Relaxed structures: P-3m1 SrMg2Bi2(0001) on I-42d CuAlS2(101)

6 cells of SrMg2Bi2(0001) on 4 of CuAlS2(101), with [11-20] along [1-3-1]; the film is strained by +3.1% and +0.3% in the plane and −1.0% along its normal. The learned potential PET-MAD placed the film on the substrate, for up to three pairs of terminations. DFT then relaxed up to 6 Å on each side of the interface, with the rest of the substrate held and the rest of the film rigid, and the same atoms of each slab alone.

The interface (32 Al, 36 Bi, 32 Cu, 36 Mg, 64 S and 18 Sr atoms), relaxed in r2SCAN+rVV10:
218
Lattice="7.9158 5.8518 0 -5.2772 11.7037 0 0 0 56" pbc="T T F"
S 1.328 1.626 7.504
S -1.311 7.478 7.504
S 3.966 7.478 7.504
S 1.328 13.33 7.504
S 1.307 5.178 8.436
S 6.584 5.178 8.436
S -1.332 11.03 8.436
S 3.946 11.03 8.436
Al 2.225 3.203 8.662
Al -0.414 9.055 8.662
Al 4.864 9.055 8.662
Al 2.225 14.907 8.662
Al 0.011 0.973 9.142
Al -2.627 6.825 9.142
Al 2.65 6.825 9.142
Al 0.011 12.676 9.142
S -1.227 2.791 9.845
S -3.866 8.643 9.845
S 1.412 8.643 9.845
S -1.227 14.494 9.845
Cu 0.157 4.574 10.305
Cu 5.434 4.574 10.305
Cu -2.482 10.426 10.305
Cu 2.795 10.426 10.305
S -1.348 6.269 10.959
S 3.929 6.269 10.959
S -3.987 12.121 10.959
S 1.29 12.121 10.959
Cu 2.597 2.208 11.508
Cu -0.042 8.059 11.508
Cu 5.235 8.059 11.508
Cu 2.597 13.911 11.508
S 1.332 4.004 12.185
S -1.307 9.855 12.185
S 3.971 9.855 12.185
S 1.332 15.707 12.185
Al 2.639 5.755 12.733
Al 0 11.607 12.733
Al 5.277 11.607 12.733
Al 2.639 17.459 12.733
S 1.354 7.515 13.321
S 6.631 7.515 13.321
S -1.284 13.367 13.321
S 3.993 13.367 13.321
Al 0 3.424 13.91
Al -2.639 9.276 13.91
Al 2.639 9.276 13.91
Al 0 15.128 13.91
S -1.319 5.169 14.468
S 3.958 5.169 14.468
S -3.958 11.02 14.468
S 1.319 11.02 14.468
Cu 0 6.945 15.088
Cu 5.277 6.945 15.088
Cu -2.639 12.796 15.088
Cu 2.639 12.796 15.088
S 1.285 2.853 15.677
S -1.354 8.705 15.677
S 3.923 8.705 15.677
S 1.285 14.557 15.677
Cu 2.639 4.614 16.265
Cu 0 10.466 16.265
Cu 5.277 10.466 16.265
Cu 2.639 16.317 16.265
S 1.319 6.39 16.885
S 6.597 6.39 16.885
S -1.319 12.242 16.885
S 3.958 12.242 16.885
Al 0 2.283 17.443
Al -2.639 8.134 17.443
Al 2.639 8.134 17.443
Al 0 13.986 17.443
S -1.284 4.043 18.032
S 3.993 4.043 18.032
S -3.923 9.895 18.032
S 1.354 9.895 18.032
Al 0 5.803 18.62
Al 5.277 5.803 18.62
Al -2.639 11.655 18.62
Al 2.639 11.655 18.62
S 1.319 1.696 19.178
S -1.319 7.548 19.178
S 3.958 7.548 19.178
S 1.319 13.4 19.178
Cu 2.639 3.472 19.798
Cu 0 9.324 19.798
Cu 5.277 9.324 19.798
Cu 2.639 15.176 19.798
S 1.287 5.223 20.394
S 6.556 5.216 20.402
S -1.316 11.119 20.367
S 3.964 11.097 20.37
Cu 0 1.122 20.989
Cu -2.636 7.017 20.995
Cu 2.657 6.964 20.977
Cu 0.026 12.878 21.043
S 1.403 8.806 21.516
S 3.925 2.932 21.612
S -3.959 8.809 21.567
S 6.588 8.761 21.572
Al -2.613 10.514 22.109
Al 0.015 4.617 22.167
Al 5.287 4.633 22.189
Al 2.704 10.535 22.156
S -1.236 6.417 22.709
S 4.026 6.424 22.727
S -3.911 12.253 22.742
S 1.558 12.384 22.698
Al 0.09 8.182 23.23
Al 2.669 2.286 23.398
Al 5.306 8.203 23.352
Al 2.786 14.154 23.44
S -1.196 9.946 23.758
Cu -0.214 11.928 23.852
S 1.231 3.984 23.994
S 4.001 9.992 23.96
S 1.239 15.773 24.034
Cu 2.381 5.879 24.096
Cu 7.613 6.037 24.156
Cu 5.157 11.909 24.328
S 1.286 7.609 24.977
S -1.373 13.31 25.092
S 6.429 7.642 25.152
S 4.095 13.707 25.153
Cu -0.551 3.83 25.571
Cu 3 8.921 25.668
Cu -2.116 9.236 25.685
Cu -0.349 15.309 25.657
Mg 5.202 6.2 26.947
Mg 0.464 7.754 27.272
Mg -4.18 9.436 27.325
Mg 4.259 10.793 27.305
Mg -0.178 12.71 27.306
Mg 1.107 2.737 27.405
Bi -0.768 5.12 27.838
Bi -1.258 9.999 28.034
Bi 3.824 3.63 28.06
Bi 7.807 6.074 28.195
Bi 3.315 8.143 28.153
Bi 2.55 12.869 28.339
Sr 2.052 5.566 30.128
Sr -2.412 7.409 30.106
Sr 6.08 8.405 30.122
Sr 1.569 10.326 30.167
Sr -2.752 12.264 30.195
Sr 1.204 15.3 30.182
Bi 0.888 2.903 32.13
Bi 4.846 5.829 32.13
Bi 0.448 7.779 32.13
Bi -3.949 9.73 32.13
Bi 4.406 10.705 32.13
Bi 0.008 12.656 32.13
Mg 3.677 3.243 33.07
Mg -0.721 5.194 33.07
Mg 7.635 6.169 33.07
Mg 3.237 8.12 33.07
Mg -1.161 10.07 33.07
Mg 2.797 12.996 33.07
Mg 0.886 2.889 35.07
Mg 4.844 5.815 35.07
Mg 0.446 7.766 35.07
Mg -3.951 9.716 35.07
Mg 4.404 10.692 35.07
Mg 0.006 12.642 35.07
Bi 3.674 3.231 36.012
Bi -0.724 5.181 36.012
Bi 7.632 6.157 36.012
Bi 3.234 8.107 36.012
Bi -1.163 10.058 36.012
Bi 2.795 12.984 36.012
Sr 2.061 5.505 38.003
Sr -2.336 7.455 38.003
Sr 6.019 8.431 38.003
Sr 1.621 10.381 38.003
Sr -2.776 12.332 38.003
Sr 1.182 15.258 38.003
Bi 0.888 2.903 39.99
Bi 4.846 5.829 39.99
Bi 0.448 7.779 39.99
Bi -3.949 9.73 39.99
Bi 4.406 10.705 39.99
Bi 0.008 12.656 39.99
Mg 3.677 3.243 40.93
Mg -0.721 5.194 40.93
Mg 7.635 6.169 40.93
Mg 3.237 8.12 40.93
Mg -1.161 10.07 40.93
Mg 2.797 12.996 40.93
Mg 0.886 2.889 42.93
Mg 4.844 5.815 42.93
Mg 0.446 7.766 42.93
Mg -3.951 9.716 42.93
Mg 4.404 10.692 42.93
Mg 0.006 12.642 42.93
Bi 3.674 3.231 43.872
Bi -0.724 5.181 43.872
Bi 7.632 6.157 43.872
Bi 3.234 8.107 43.872
Bi -1.163 10.058 43.872
Bi 2.795 12.984 43.872
Sr 2.065 5.513 45.88
Sr -2.333 7.464 45.88
Sr 6.023 8.439 45.88
Sr 1.625 10.39 45.88
Sr -2.773 12.34 45.88
Sr 1.185 15.266 45.88
Bi 0.884 2.902 47.979
Bi 4.842 5.828 47.979
Bi 0.444 7.779 47.979
Bi -3.954 9.729 47.979
Bi 4.402 10.704 47.979
Bi 0.004 12.655 47.979
Mg 3.67 3.248 48.5
Mg -0.727 5.198 48.5
Mg 7.628 6.174 48.5
Mg 3.231 8.124 48.5
Mg -1.167 10.075 48.5
Mg 2.791 13.001 48.5

The strained slab of P-3m1 SrMg2Bi2(0001) alone (36 Bi, 36 Mg and 18 Sr atoms), relaxed in r2SCAN+rVV10:
90
Lattice="7.9158 5.8518 0 -5.2772 11.7037 0 0 0 34.56" pbc="T T F"
Mg 0.912 2.888 6.749
Mg 4.87 5.815 6.749
Mg 0.473 7.765 6.749
Mg -3.925 9.716 6.75
Mg 4.431 10.691 6.75
Mg 0.033 12.641 6.75
Bi 3.701 3.233 7.295
Bi -0.697 5.184 7.296
Bi 7.659 6.159 7.296
Bi 3.261 8.11 7.296
Bi -1.137 10.06 7.296
Bi 2.821 12.986 7.296
Sr 2.086 5.496 9.428
Sr -2.311 7.447 9.428
Sr 6.044 8.422 9.429
Sr 1.647 10.373 9.428
Sr -2.752 12.323 9.429
Sr 1.206 15.249 9.428
Bi 0.915 2.906 11.409
Bi 4.873 5.832 11.409
Bi 0.475 7.783 11.409
Bi -3.923 9.733 11.409
Bi 4.433 10.709 11.409
Bi 0.035 12.659 11.409
Mg 3.704 3.247 12.35
Mg -0.694 5.197 12.35
Mg 7.662 6.172 12.35
Mg 3.264 8.123 12.35
Mg -1.134 10.074 12.35
Mg 2.824 13 12.35
Mg 0.913 2.893 14.35
Mg 4.871 5.819 14.35
Mg 0.473 7.769 14.35
Mg -3.925 9.72 14.35
Mg 4.431 10.695 14.35
Mg 0.033 12.646 14.35
Bi 3.701 3.234 15.291
Bi -0.697 5.185 15.291
Bi 7.659 6.16 15.291
Bi 3.261 8.111 15.291
Bi -1.136 10.061 15.291
Bi 2.822 12.987 15.291
Sr 2.088 5.508 17.282
Sr -2.31 7.459 17.282
Sr 6.046 8.434 17.282
Sr 1.648 10.384 17.282
Sr -2.749 12.335 17.282
Sr 1.209 15.261 17.282
Bi 0.915 2.906 19.27
Bi 4.873 5.832 19.27
Bi 0.475 7.783 19.27
Bi -3.923 9.733 19.27
Bi 4.433 10.709 19.27
Bi 0.035 12.659 19.27
Mg 3.704 3.247 20.21
Mg -0.694 5.197 20.21
Mg 7.662 6.172 20.21
Mg 3.264 8.123 20.21
Mg -1.134 10.074 20.21
Mg 2.824 13 20.21
Mg 0.913 2.893 22.21
Mg 4.871 5.819 22.21
Mg 0.473 7.769 22.21
Mg -3.925 9.72 22.21
Mg 4.431 10.695 22.21
Mg 0.033 12.646 22.21
Bi 3.701 3.234 23.152
Bi -0.697 5.185 23.152
Bi 7.659 6.16 23.152
Bi 3.261 8.111 23.152
Bi -1.136 10.061 23.152
Bi 2.822 12.987 23.152
Sr 2.092 5.516 25.16
Sr -2.306 7.467 25.16
Sr 6.05 8.442 25.16
Sr 1.652 10.393 25.16
Sr -2.746 12.344 25.16
Sr 1.212 15.27 25.16
Bi 0.911 2.905 27.259
Bi 4.869 5.831 27.259
Bi 0.471 7.782 27.259
Bi -3.927 9.733 27.259
Bi 4.429 10.708 27.259
Bi 0.031 12.659 27.259
Mg 3.697 3.251 27.78
Mg -0.7 5.202 27.78
Mg 7.655 6.177 27.78
Mg 3.258 8.128 27.78
Mg -1.14 10.078 27.78
Mg 2.818 13.004 27.78

The interface (32 Al, 36 Bi, 32 Cu, 36 Mg, 64 S and 18 Sr atoms), relaxed in r2SCAN+rVV10:
218
Lattice="7.9158 5.8518 0 -5.2772 11.7037 0 0 0 56" pbc="T T F"
S -1.652 3.98 7.599
S 3.625 3.98 7.599
S -4.291 9.832 7.599
S 0.986 9.832 7.599
Cu -0.097 2.683 8.208
Cu -2.736 8.535 8.208
Cu 2.542 8.535 8.208
Cu -0.097 14.387 8.208
Cu -0.326 5.254 8.837
Cu 4.951 5.254 8.837
Cu -2.965 11.106 8.837
Cu 2.312 11.106 8.837
S 1.43 1.525 9.137
S -1.209 7.377 9.137
S 4.068 7.377 9.137
S 1.43 13.229 9.137
Al 2.724 3.387 9.541
Al 0.085 9.239 9.541
Al 5.362 9.239 9.541
Al 2.724 15.091 9.541
S 1.389 5.112 10.255
S 6.666 5.112 10.255
S -1.249 10.964 10.255
S 4.028 10.964 10.255
Al -0.009 1.062 10.836
Al -2.648 6.914 10.836
Al 2.629 6.914 10.836
Al -0.009 12.766 10.836
S 1.308 8.653 11.394
S 6.585 8.653 11.394
S -1.33 14.505 11.394
S 3.947 14.505 11.394
Cu -0.001 4.571 11.998
Cu 5.276 4.571 11.998
Cu -2.64 10.423 11.998
Cu 2.637 10.423 11.998
S -1.354 6.326 12.592
S 3.923 6.326 12.592
S -3.993 12.177 12.592
S 1.285 12.177 12.592
Cu 2.639 2.234 13.181
Cu 0 8.086 13.181
Cu 5.277 8.086 13.181
Cu 2.639 13.938 13.181
S 1.319 4.01 13.801
S -1.319 9.862 13.801
S 3.958 9.862 13.801
S 1.319 15.714 13.801
Al 2.639 5.755 14.359
Al 0 11.607 14.359
Al 5.277 11.607 14.359
Al 2.639 17.459 14.359
S 1.354 7.515 14.948
S 6.631 7.515 14.948
S -1.284 13.367 14.948
S 3.993 13.367 14.948
Al 0 3.424 15.537
Al -2.639 9.276 15.537
Al 2.639 9.276 15.537
Al 0 15.128 15.537
S -1.319 5.169 16.094
S 3.958 5.169 16.094
S -3.958 11.02 16.094
S 1.319 11.02 16.094
Cu 0 6.945 16.714
Cu 5.277 6.945 16.714
Cu -2.639 12.796 16.714
Cu 2.639 12.796 16.714
S 1.285 2.853 17.303
S -1.354 8.705 17.303
S 3.923 8.705 17.303
S 1.285 14.557 17.303
Cu 2.639 4.614 17.892
Cu 0 10.466 17.892
Cu 5.277 10.466 17.892
Cu 2.639 16.317 17.892
S 1.319 6.39 18.511
S 6.597 6.39 18.511
S -1.319 12.242 18.511
S 3.958 12.242 18.511
Al 0 2.283 19.069
Al -2.639 8.134 19.069
Al 2.639 8.134 19.069
Al 0 13.986 19.069
S -1.284 4.043 19.658
S 3.993 4.043 19.658
S -3.923 9.895 19.658
S 1.354 9.895 19.658
Al -0.019 5.824 20.218
Al -2.654 11.663 20.232
Al 2.633 11.67 20.233
Al 5.302 5.789 20.252
S 1.315 1.693 20.827
S 3.992 7.538 20.789
S -1.333 7.562 20.814
S 1.311 13.411 20.819
Cu -0.01 9.333 21.407
Cu 2.666 3.454 21.452
Cu 5.301 9.316 21.455
Cu 2.715 15.127 21.512
S 4.009 11.16 21.932
S 1.26 5.219 21.953
S 6.606 5.224 22.014
S -1.398 11.056 21.99
Cu 2.71 6.884 22.569
Cu -0.065 12.837 22.57
Cu 0.065 1.12 22.685
Cu -2.616 7.094 22.685
S 1.488 8.753 23.035
S 3.93 2.913 23.308
S 6.591 8.697 23.26
S 3.847 14.546 23.457
Al -0.204 4.785 23.616
Al 2.713 10.529 23.65
Al 5.314 4.655 23.767
Al -2.665 10.437 23.751
S 1.257 12.137 24.298
S 4.007 6.405 24.396
S -1.184 6.619 24.427
S -3.815 12.297 24.479
Al 0.395 8.2 24.892
Al 2.592 2.529 25.137
Al 5.349 8.134 25.134
S 4.226 10.105 25.221
Al 2.373 13.862 25.211
S 1.16 4.284 25.3
S -1.117 9.862 25.279
S 1.25 15.768 25.537
Mg 2.957 5.721 26.608
Mg -4.851 11.336 26.572
Mg -0.534 11.855 26.738
Mg -1.517 8.124 27.218
Mg -0.001 3.607 27.398
Mg 3.341 10.673 27.382
Bi 1.546 8.163 27.501
Bi 6.218 7.127 27.625
Bi 3.039 2.992 27.855
Bi 1.875 13.093 27.898
Bi -1.908 5.537 28.389
Bi -2.674 10.498 28.38
Sr 0.234 15.669 29.793
Sr 0.332 10.738 30.036
Sr 1.272 1.121 30.122
Sr 0.84 5.99 30.113
Sr 4.866 8.859 30.179
Sr 4.352 13.667 30.153
Bi -0.311 3.333 32.06
Bi 3.647 6.259 32.06
Bi -0.75 8.21 32.06
Bi 3.207 11.136 32.06
Bi -1.19 13.086 32.06
Bi 2.768 16.012 32.06
Mg 2.478 3.674 33
Mg -1.92 5.624 33
Mg 6.436 6.599 33
Mg 2.038 8.55 33
Mg -2.359 10.501 33
Mg 1.599 13.427 33
Mg -0.313 3.32 35
Mg 3.645 6.246 35
Mg -0.752 8.196 35
Mg 3.205 11.122 35
Mg -1.192 13.073 35
Mg 2.766 15.999 35
Bi 2.475 3.661 35.942
Bi -1.922 5.612 35.942
Bi 6.433 6.587 35.942
Bi 2.036 8.538 35.942
Bi -2.362 10.488 35.942
Bi 1.596 13.414 35.942
Sr 1.302 1.058 37.933
Sr 5.26 3.984 37.933
Sr 0.863 5.935 37.933
Sr -3.535 7.886 37.933
Sr 4.82 8.861 37.933
Sr 0.423 10.812 37.933
Bi -0.311 3.333 39.92
Bi 3.647 6.259 39.92
Bi -0.75 8.21 39.92
Bi 3.207 11.136 39.92
Bi -1.19 13.086 39.92
Bi 2.768 16.012 39.92
Mg 2.478 3.674 40.86
Mg -1.92 5.624 40.86
Mg 6.436 6.599 40.86
Mg 2.038 8.55 40.86
Mg -2.359 10.501 40.86
Mg 1.599 13.427 40.86
Mg -0.313 3.32 42.86
Mg 3.645 6.246 42.86
Mg -0.752 8.196 42.86
Mg 3.205 11.122 42.86
Mg -1.192 13.073 42.86
Mg 2.766 15.999 42.86
Bi 2.475 3.661 43.802
Bi -1.922 5.612 43.802
Bi 6.433 6.587 43.802
Bi 2.036 8.538 43.802
Bi -2.362 10.488 43.802
Bi 1.596 13.414 43.802
Sr 1.306 1.067 45.81
Sr 5.264 3.993 45.81
Sr 0.866 5.944 45.81
Sr -3.532 7.894 45.81
Sr 4.824 8.87 45.81
Sr 0.426 10.82 45.81
Bi -0.315 3.333 47.909
Bi 3.643 6.258 47.909
Bi -0.755 8.209 47.909
Bi 3.203 11.135 47.909
Bi -1.194 13.086 47.909
Bi 2.764 16.012 47.909
Mg 2.472 3.678 48.43
Mg -1.926 5.629 48.43
Mg 6.43 6.604 48.43
Mg 2.032 8.555 48.43
Mg -2.366 10.505 48.43
Mg 1.592 13.431 48.43
